Relaxed structures from a DFT study of the Σ7 (111) twist grain boundary in fcc Ag

They can include metastable forms and reference structures, such as a clean host or a free molecule. Learned potentials proposed many of the starting structures, and made any amorphous part.

The cleaved cell (Ag6), relaxed in r2SCAN with forces of up to 0.11 eV/Å left:
6
Lattice="2.7428 -0.9501 0 -0.5486 2.8504 0 0 0 27.2203" pbc="T T F"
Ag 0.552 1.586 7.699
Ag 1.649 0.319 10.044
Ag 0.003 0.002 12.424
Ag 0.552 1.586 14.797
Ag 1.649 0.319 17.176
Ag 0.003 0.002 19.521
